Relaxed structures from a DFT study of Ta on Cu's site at the 1/2⟨110⟩ 60° dislocation in Cu (Fm-3m)

They can include metastable forms and reference structures, such as a clean host or a free molecule. Learned potentials proposed many of the starting structures, and made any amorphous part.

The defect in the dipole's cell (Cu629Ta), relaxed in PBEsol with the first 423 atoms held:
630
Lattice="38.3183 0 -0.6299 1.134 24.7042 0.6525 0 0 7.559" pbc="T T T"
Cu 37.302 9.267 -0.253
Cu 19.851 2.97 -0.183
Cu 34.447 11.239 -0.177
Cu 31.819 0.883 -0.057
Cu 24.316 2.868 -0.147
Cu 28.772 2.868 -0.083
Cu 25.798 4.902 -0.086
Cu 21.376 4.965 -0.121
Cu 16.905 5.121 -0.135
Cu 22.924 6.986 -0.073
Cu 27.272 6.958 -0.053
Cu 31.613 7.018 -0.056
Cu 18.603 7.118 -0.092
Cu 35.933 7.139 -0.117
Cu 33.022 9.123 -0.106
Cu 36.321 1.027 0.007
Cu 33.232 2.956 -0.027
Cu 37.722 3.107 0.033
Cu 30.205 4.933 -0.049
Cu 34.618 5.036 -0.019
Cu 1.882 7.311 0.271
Cu 34.638 21.572 0.59
Cu 36.044 23.65 0.636
Cu 2.519 1.179 0.718
Cu 0.779 5.183 0.729
Cu 37.773 19.651 0.664
Cu 39.147 21.733 0.676
Cu 3.948 3.23 0.837
Cu 36.519 17.538 0.844
Cu 7.054 1.239 0.867
Cu 38.01 13.446 0.908
Cu 16.083 1.089 0.986
Cu 11.574 1.232 0.953
Cu 8.514 3.272 1.002
Cu 5.376 5.264 1.049
Cu 36.582 11.314 0.997
Cu 35.155 15.408 1.004
Cu 22.087 2.905 1.091
Cu 26.544 2.857 1.143
Cu 17.604 3.058 1.067
Cu 13.071 3.241 1.051
Cu 19.151 5.034 1.129
Cu 14.624 5.216 1.125
Cu 9.965 5.306 1.124
Cu 38.073 7.225 1.056
Cu 35.164 9.186 1.094
Cu 33.741 13.292 1.095
Cu 29.57 0.842 1.157
Cu 34.068 0.947 1.237
Cu 31.001 2.902 1.207
Cu 23.59 4.921 1.154
Cu 28.002 4.907 1.194
Cu 32.408 4.977 1.225
Cu 20.756 7.04 1.176
Cu 25.098 6.959 1.198
Cu 29.444 6.98 1.209
Cu 33.777 7.071 1.185
Cu 16.478 7.215 1.163
Cu 8.213 7.37 1.197
Cu 12.332 7.409 1.169
Cu 30.876 9.075 1.191
Cu 13.807 9.441 1.219
Cu 9.595 9.493 1.25
Cu 32.311 11.181 1.15
Cu 35.471 3.026 1.258
Cu 36.843 5.107 1.274
Cu 5.38 9.435 1.33
Cu 6.79 11.538 1.327
Cu 15.279 11.455 1.26
Cu 11.032 11.574 1.276
Cu 8.23 13.638 1.325
Cu 12.496 13.624 1.302
Cu 9.696 15.72 1.333
Cu 13.987 15.659 1.337
Cu 6.839 17.767 1.347
Cu 3.883 19.775 1.335
Cu 2.234 23.81 1.326
Cu 4.005 7.338 1.35
Cu 2.533 11.462 1.442
Cu 3.964 13.57 1.393
Cu 1.111 15.571 1.445
Cu 5.401 15.675 1.358
Cu 2.503 17.683 1.365
Cu 11.186 17.778 1.36
Cu 8.288 19.837 1.367
Cu 12.703 19.811 1.406
Cu 5.296 21.849 1.355
Cu 9.753 21.882 1.421
Cu 6.732 23.905 1.412
Cu 1.119 9.351 1.524
Cu 14.21 21.822 1.469
Cu 15.713 23.815 1.548
Cu 11.227 23.913 1.505
Cu 0.26 1.11 1.93
Cu 35.528 19.575 1.856
Cu 36.899 21.653 1.904
Cu 33.785 23.576 1.852
Cu 38.3 23.733 1.927
Cu 1.669 3.186 1.986
Cu 38.663 17.619 2.031
Cu 4.785 1.219 2.052
Cu 9.318 1.248 2.18
Cu 13.827 1.177 2.232
Cu 6.231 3.251 2.2
Cu 3.078 5.236 2.17
Cu 38.716 11.397 2.162
Cu 37.29 15.494 2.156
Cu 34.39 17.446 2.242
Cu 19.851 2.97 2.336
Cu 15.343 3.156 2.32
Cu 10.794 3.279 2.294
Cu 37.302 9.267 2.267
Cu 34.447 11.239 2.343
Cu 35.876 13.363 2.262
Cu 24.316 2.868 2.373
Cu 28.772 2.868 2.437
Cu 25.798 4.902 2.434
Cu 21.376 4.965 2.399
Cu 16.905 5.121 2.384
Cu 7.662 5.286 2.365
Cu 12.299 5.29 2.387
Cu 22.924 6.986 2.447
Cu 18.603 7.118 2.427
Cu 35.933 7.139 2.403
Cu 14.389 7.326 2.424
Cu 10.282 7.41 2.438
Cu 33.022 9.123 2.414
Cu 31.819 0.883 2.463
Cu 36.321 1.027 2.526
Cu 33.232 2.956 2.492
Cu 30.205 4.933 2.47
Cu 34.618 5.036 2.501
Cu 27.272 6.958 2.466
Cu 31.613 7.018 2.463
Cu 6.117 7.343 2.503
Cu 15.915 9.339 2.473
Cu 7.49 9.461 2.54
Cu 11.7 9.499 2.49
Cu 13.156 11.537 2.525
Cu 37.722 3.107 2.552
Cu 4.665 11.505 2.634
Cu 8.911 11.566 2.556
Cu 6.098 13.609 2.611
Cu 10.362 13.648 2.569
Cu 7.548 15.706 2.6
Cu 11.843 15.705 2.593
Cu 4.669 17.732 2.61
Cu 13.359 17.744 2.632
Cu 9.011 17.784 2.611
Cu 1.675 19.72 2.579
Cu 6.086 19.815 2.609
Cu 10.493 19.836 2.647
Cu 3.066 21.799 2.589
Cu 7.524 21.876 2.647
Cu 4.482 23.87 2.623
Cu 3.256 9.406 2.669
Cu 1.828 13.517 2.715
Cu 3.254 15.63 2.651
Cu 11.98 21.866 2.709
Cu 8.982 23.918 2.724
Cu 1.882 7.311 2.79
Cu 13.468 23.881 2.791
Cu 34.638 21.572 3.11
Cu 2.519 1.179 3.238
Cu 0.779 5.183 3.249
Cu 37.773 19.651 3.183
Cu 39.147 21.733 3.195
Cu 36.044 23.65 3.156
Cu 7.054 1.239 3.387
Cu 3.948 3.23 3.357
Cu 38.01 13.446 3.427
Cu 36.519 17.538 3.364
Cu 16.083 1.089 3.505
Cu 11.574 1.232 3.472
Cu 8.514 3.272 3.521
Cu 36.582 11.314 3.517
Cu 35.155 15.408 3.524
Cu 22.087 2.905 3.61
Cu 17.604 3.058 3.587
Cu 13.071 3.241 3.571
Cu 19.151 5.034 3.649
Cu 14.624 5.216 3.644
Cu 5.376 5.264 3.569
Cu 9.965 5.306 3.644
Cu 38.073 7.225 3.576
Cu 35.164 9.186 3.614
Cu 33.741 13.292 3.615
Cu 29.57 0.842 3.676
Cu 26.544 2.857 3.662
Cu 31.001 2.902 3.727
Cu 23.59 4.921 3.674
Cu 28.002 4.907 3.713
Cu 32.408 4.977 3.744
Cu 20.756 7.04 3.696
Cu 25.098 6.959 3.718
Cu 29.444 6.98 3.729
Cu 33.777 7.071 3.705
Cu 16.478 7.215 3.683
Cu 8.213 7.37 3.717
Cu 12.332 7.409 3.689
Cu 30.876 9.075 3.711
Cu 13.807 9.441 3.739
Cu 32.311 11.181 3.669
Cu 34.068 0.947 3.757
Cu 35.471 3.026 3.777
Cu 36.843 5.107 3.793
Cu 5.38 9.435 3.849
Cu 9.595 9.493 3.769
Cu 6.79 11.538 3.847
Cu 15.279 11.455 3.779
Cu 11.032 11.574 3.796
Cu 8.23 13.638 3.844
Cu 12.496 13.624 3.822
Cu 2.234 23.81 3.846
Cu 4.005 7.338 3.87
Cu 3.964 13.57 3.913
Cu 5.401 15.675 3.878
Cu 9.696 15.72 3.853
Cu 13.987 15.659 3.857
Cu 2.503 17.683 3.885
Cu 6.839 17.767 3.866
Cu 11.186 17.778 3.88
Cu 3.883 19.775 3.854
Cu 8.288 19.837 3.887
Cu 12.703 19.811 3.925
Cu 5.296 21.849 3.875
Cu 9.753 21.882 3.941
Cu 6.732 23.905 3.932
Cu 1.119 9.351 4.043
Cu 2.533 11.462 3.961
Cu 1.111 15.571 3.965
Cu 14.21 21.822 3.989
Cu 11.227 23.913 4.024
Cu 15.713 23.815 4.068
Cu 0.26 1.11 4.449
Cu 35.528 19.575 4.376
Cu 36.899 21.653 4.424
Cu 33.785 23.576 4.372
Cu 38.3 23.733 4.447
Cu 1.669 3.186 4.505
Cu 38.663 17.619 4.55
Cu 4.785 1.219 4.571
Cu 9.318 1.248 4.7
Cu 6.231 3.251 4.719
Cu 3.078 5.236 4.69
Cu 38.716 11.397 4.681
Cu 37.29 15.494 4.676
Cu 13.827 1.177 4.751
Cu 15.343 3.156 4.84
Cu 10.794 3.279 4.814
Cu 37.302 9.267 4.786
Cu 35.876 13.363 4.781
Cu 34.39 17.446 4.762
Cu 24.316 2.868 4.892
Cu 19.851 2.97 4.856
Cu 21.376 4.965 4.919
Cu 16.905 5.121 4.904
Cu 7.662 5.286 4.885
Cu 12.299 5.29 4.907
Cu 18.603 7.118 4.947
Cu 35.933 7.139 4.922
Cu 14.389 7.326 4.943
Cu 33.022 9.123 4.934
Cu 34.447 11.239 4.862
Cu 31.819 0.883 4.982
Cu 36.321 1.027 5.046
Cu 28.772 2.868 4.956
Cu 33.232 2.956 5.012
Cu 25.798 4.902 4.953
Cu 30.205 4.933 4.99
Cu 34.618 5.036 5.02
Cu 22.924 6.986 4.966
Cu 27.272 6.958 4.986
Cu 31.613 7.018 4.983
Cu 6.117 7.343 5.022
Cu 10.282 7.41 4.958
Cu 15.915 9.339 4.992
Cu 11.7 9.499 5.01
Cu 13.156 11.537 5.045
Cu 37.722 3.107 5.072
Cu 7.49 9.461 5.06
Cu 8.911 11.566 5.076
Cu 6.098 13.609 5.131
Cu 10.362 13.648 5.089
Cu 7.548 15.706 5.12
Cu 11.843 15.705 5.113
Cu 4.669 17.732 5.129
Cu 9.011 17.784 5.13
Cu 1.675 19.72 5.099
Cu 6.086 19.815 5.129
Cu 3.066 21.799 5.109
Cu 4.482 23.87 5.142
Cu 3.256 9.406 5.188
Cu 4.665 11.505 5.153
Cu 1.828 13.517 5.234
Cu 3.254 15.63 5.17
Cu 13.359 17.744 5.151
Cu 10.493 19.836 5.167
Cu 7.524 21.876 5.167
Cu 11.98 21.866 5.229
Cu 8.982 23.918 5.244
Cu 1.882 7.311 5.31
Cu 13.468 23.881 5.311
Cu 34.638 21.571 5.63
Cu 37.773 19.651 5.703
Cu 39.147 21.733 5.715
Cu 36.044 23.65 5.675
Cu 2.519 1.179 5.758
Cu 0.779 5.183 5.768
Cu 7.054 1.239 5.907
Cu 3.948 3.23 5.877
Cu 38.01 13.446 5.947
Cu 36.519 17.538 5.883
Cu 16.083 1.089 6.025
Cu 11.574 1.232 5.992
Cu 8.514 3.272 6.041
Cu 36.582 11.314 6.036
Cu 35.155 15.408 6.043
Cu 22.087 2.905 6.13
Cu 17.604 3.058 6.107
Cu 13.071 3.241 6.09
Cu 5.376 5.264 6.088
Cu 38.073 7.225 6.096
Cu 35.164 9.186 6.133
Cu 33.741 13.292 6.134
Cu 29.57 0.842 6.196
Cu 26.544 2.857 6.182
Cu 31.001 2.902 6.247
Cu 23.59 4.921 6.194
Cu 28.002 4.907 6.233
Cu 19.151 5.034 6.168
Cu 14.624 5.216 6.164
Cu 9.965 5.306 6.164
Cu 20.756 7.04 6.215
Cu 25.098 6.959 6.237
Cu 29.444 6.98 6.249
Cu 33.777 7.071 6.224
Cu 16.478 7.215 6.202
Cu 8.213 7.37 6.236
Cu 12.332 7.409 6.209
Cu 30.876 9.075 6.231
Cu 32.311 11.181 6.189
Cu 34.068 0.947 6.277
Cu 35.471 3.026 6.297
Cu 32.408 4.977 6.264
Cu 36.843 5.107 6.313
Cu 13.807 9.441 6.258
Cu 9.595 9.493 6.289
Cu 15.279 11.455 6.299
Cu 11.032 11.574 6.316
Cu 12.496 13.624 6.342
Cu 4.005 7.338 6.389
Cu 5.38 9.435 6.369
Cu 6.79 11.538 6.367
Cu 3.964 13.57 6.433
Cu 8.23 13.638 6.364
Cu 5.401 15.675 6.397
Cu 9.696 15.72 6.373
Cu 13.987 15.659 6.377
Cu 2.503 17.683 6.404
Cu 6.839 17.767 6.386
Cu 11.186 17.778 6.4
Cu 3.883 19.775 6.374
Cu 8.288 19.837 6.406
Cu 12.703 19.811 6.445
Cu 5.296 21.849 6.395
Cu 2.234 23.81 6.365
Cu 2.533 11.462 6.481
Cu 1.111 15.571 6.484
Cu 14.21 21.822 6.509
Cu 9.753 21.882 6.461
Cu 6.732 23.905 6.452
Cu 11.227 23.913 6.544
Cu 1.119 9.351 6.563
Cu 15.713 23.815 6.588
Cu 35.528 19.575 6.895
Cu 36.899 21.653 6.944
Cu 33.785 23.576 6.892
Cu 0.26 1.11 6.969
Cu 1.669 3.186 7.025
Cu 38.3 23.733 6.966
Cu 4.785 1.219 7.091
Cu 38.663 17.619 7.07
Cu 9.318 1.248 7.22
Cu 6.231 3.251 7.239
Cu 3.078 5.236 7.209
Cu 38.716 11.397 7.201
Cu 37.29 15.494 7.196
Cu 13.827 1.177 7.271
Cu 10.794 3.279 7.334
Cu 35.876 13.363 7.301
Cu 34.39 17.446 7.281
Cu 15.343 3.156 7.359
Cu 7.662 5.286 7.405
Cu 12.299 5.29 7.426
Cu 6.117 7.343 7.542
Cu 14.389 7.326 7.463
Cu 10.282 7.41 7.478
Cu 15.915 9.339 7.512
Cu 11.7 9.499 7.53
Cu 7.49 9.461 7.58
Cu 13.156 11.537 7.565
Cu 8.911 11.566 7.595
Cu 10.362 13.648 7.61
Cu 7.548 15.706 7.64
Cu 11.843 15.705 7.633
Cu 4.669 17.732 7.649
Cu 1.675 19.72 7.619
Cu 6.086 19.815 7.648
Cu 3.066 21.799 7.628
Cu 3.256 9.406 7.708
Cu 4.665 11.505 7.673
Cu 6.098 13.609 7.651
Cu 3.254 15.63 7.69
Cu 13.359 17.744 7.671
Cu 9.011 17.784 7.651
Cu 10.493 19.836 7.686
Cu 7.524 21.876 7.688
Cu 11.98 21.866 7.75
Cu 4.482 23.87 7.662
Cu 1.828 13.517 7.754
Cu 8.982 23.918 7.763
Cu 13.468 23.881 7.83
Cu 18.334 0.993 -0.263
Cu 27.324 0.825 -0.157
Cu 22.831 0.859 -0.23
Cu 30.177 11.137 -0.064
Cu 31.609 13.242 -0.092
Cu 24.433 9.025 -0.036
Cu 28.731 9.036 -0.047
Cu 20.152 9.134 -0.045
Cu 25.912 11.084 -0.016
Cu 21.645 11.155 -0.003
Cu 23.116 13.176 0.03
Cu 27.364 13.169 -0.009
Cu 28.787 15.279 0.004
Cu 30.171 17.397 0.03
Cu 24.577 15.201 0.08
Cu 26.061 17.299 0.165
Cu 21.785 17.377 0.166
Cu 28.646 19.454 0.192
Cu 24.021 19.555 0.225
Cu 25.537 21.493 0.273
Cu 22.469 23.565 0.325
Cu 33.238 19.517 0.428
Cu 30.077 21.492 0.372
Cu 26.999 23.502 0.386
Cu 31.523 23.529 0.523
Cu 20.581 0.92 1.005
Cu 25.078 0.829 1.059
Cu 26.583 9.015 1.219
Cu 22.288 9.065 1.22
Cu 18.028 9.229 1.212
Cu 28.046 11.1 1.225
Cu 29.485 13.202 1.218
Cu 30.9 15.307 1.209
Cu 32.28 17.403 1.162
Cu 23.778 11.102 1.254
Cu 19.52 11.244 1.256
Cu 25.247 13.137 1.286
Cu 20.996 13.263 1.295
Cu 16.749 13.466 1.299
Cu 26.692 15.223 1.308
Cu 22.464 15.29 1.334
Cu 18.232 15.476 1.342
Cu 23.923 17.366 1.408
Cu 28.113 17.367 1.367
Cu 19.731 17.492 1.414
Cu 15.509 17.684 1.379
Cu 26.359 19.444 1.433
Cu 21.699 19.517 1.434
Cu 17.152 19.687 1.429
Cu 30.938 19.484 1.522
Cu 23.221 21.541 1.524
Cu 18.699 21.658 1.49
Cu 27.8 21.474 1.563
Cu 24.734 23.52 1.61
Cu 20.213 23.634 1.573
Cu 32.363 21.518 1.746
Cu 29.255 23.506 1.703
Cu 22.832 0.856 2.291
Cu 18.334 0.996 2.257
Cu 27.324 0.827 2.363
Cu 31.611 13.241 2.428
Cu 33.024 15.343 2.382
Cu 24.433 9.026 2.483
Cu 28.731 9.036 2.472
Cu 20.152 9.136 2.474
Cu 25.917 11.068 2.505
Cu 30.178 11.135 2.456
Cu 21.647 11.161 2.515
Cu 17.398 11.347 2.516
Cu 23.12 13.198 2.547
Cu 27.368 13.161 2.515
Cu 28.794 15.273 2.524
Cu 18.871 13.358 2.557
Cu 14.625 13.56 2.56
Cu 24.578 15.244 2.578
Cu 20.348 15.37 2.599
Cu 16.115 15.579 2.601
Cu 26.006 17.33 2.63
Cu 30.201 17.398 2.551
Cu 21.838 17.394 2.651
Cu 17.625 17.598 2.651
Cu 24.027 19.49 2.691
Cu 28.653 19.461 2.712
Cu 19.411 19.598 2.692
Cu 14.918 19.762 2.68
Cu 16.449 21.75 2.742
Cu 25.518 21.48 2.792
Cu 20.959 21.571 2.759
Cu 22.458 23.588 2.842
Cu 17.963 23.724 2.822
Cu 33.241 19.517 2.948
Cu 30.083 21.496 2.891
Cu 26.994 23.501 2.906
Cu 31.525 23.53 3.042
Cu 20.581 0.918 3.531
Cu 25.078 0.828 3.581
Cu 26.584 9.013 3.744
Cu 22.288 9.066 3.739
Cu 18.028 9.229 3.731
Cu 28.046 11.1 3.747
Cu 29.486 13.202 3.74
Cu 30.9 15.308 3.73
Cu 32.283 17.405 3.693
Cu 23.778 11.104 3.771
Cu 19.52 11.244 3.774
Cu 25.247 13.148 3.786
Cu 20.995 13.263 3.812
Cu 16.75 13.465 3.819
Cu 26.691 15.23 3.811
Cu 28.11 17.366 3.842
Cu 22.462 15.288 3.852
Cu 18.231 15.475 3.862
Cu 23.922 17.358 3.881
Cu 19.731 17.488 3.895
Cu 15.509 17.684 3.908
Cu 26.362 19.445 3.949
Cu 21.703 19.517 3.949
Cu 17.151 19.687 3.948
Cu 30.935 19.482 4.041
Cu 23.216 21.556 4.008
Cu 18.7 21.657 4.012
Cu 27.805 21.476 4.081
Cu 24.733 23.52 4.133
Cu 20.214 23.633 4.093
Cu 29.258 23.507 4.223
Cu 32.361 21.517 4.265
Cu 22.831 0.859 4.81
Cu 18.335 0.993 4.776
Cu 27.325 0.825 4.883
Cu 31.609 13.242 4.948
Cu 33.022 15.343 4.902
Cu 24.433 9.025 5.002
Cu 28.731 9.036 4.992
Cu 20.152 9.135 4.994
Cu 25.912 11.087 5.022
Cu 30.177 11.137 4.976
Cu 21.645 11.157 5.033
Cu 17.397 11.346 5.036
Cu 27.364 13.17 5.035
Cu 28.787 15.28 5.046
Cu 23.116 13.18 5.066
Cu 18.869 13.352 5.076
Cu 14.625 13.56 5.08
Cu 24.576 15.217 5.082
Cu 20.335 15.354 5.118
Cu 16.112 15.579 5.121
Cu 26.059 17.308 5.095
Cu 21.784 17.372 5.136
Cu 30.17 17.399 5.073
Cu 17.651 17.597 5.17
Cu 28.642 19.456 5.233
Cu 19.413 19.592 5.212
Cu 24.03 19.57 5.152
Cu 14.921 19.763 5.2
Cu 25.542 21.495 5.311
Cu 20.961 21.564 5.283
Cu 16.45 21.75 5.262
Cu 17.963 23.723 5.342
Cu 30.077 21.491 5.411
Cu 27.001 23.502 5.428
Cu 22.467 23.568 5.365
Cu 33.238 19.515 5.467
Cu 31.523 23.528 5.562
Cu 20.583 0.913 6.049
Cu 25.077 0.828 6.1
Cu 30.898 15.307 6.249
Cu 32.273 17.403 6.207
Cu 26.582 9.02 6.26
Cu 22.288 9.065 6.258
Cu 18.025 9.223 6.251
Cu 23.778 11.098 6.291
Cu 28.046 11.1 6.265
Cu 19.513 11.232 6.295
Cu 20.983 13.238 6.333
Cu 25.241 13.151 6.314
Cu 29.483 13.206 6.259
Cu 16.749 13.465 6.338
Cu 26.675 15.245 6.339
Cu 22.445 15.253 6.372
Cu 18.229 15.476 6.381
Ta 23.939 17.405 6.423
Cu 28.081 17.373 6.386
Cu 19.749 17.488 6.433
Cu 15.517 17.685 6.422
Cu 26.289 19.406 6.473
Cu 21.742 19.492 6.469
Cu 17.153 19.686 6.468
Cu 23.235 21.532 6.544
Cu 18.703 21.654 6.53
Cu 30.934 19.482 6.561
Cu 27.792 21.458 6.601
Cu 20.215 23.633 6.613
Cu 24.734 23.522 6.651
Cu 29.256 23.502 6.742
Cu 32.36 21.517 6.785
Cu 33.021 15.342 7.421
Cu 17.398 11.347 7.556
Cu 18.869 13.356 7.597
Cu 14.625 13.56 7.599
Cu 20.337 15.358 7.64
Cu 16.113 15.579 7.64
Cu 17.651 17.597 7.69
Cu 19.414 19.593 7.729
Cu 14.921 19.763 7.72
Cu 20.962 21.568 7.794
Cu 16.45 21.75 7.781
Cu 17.963 23.724 7.86
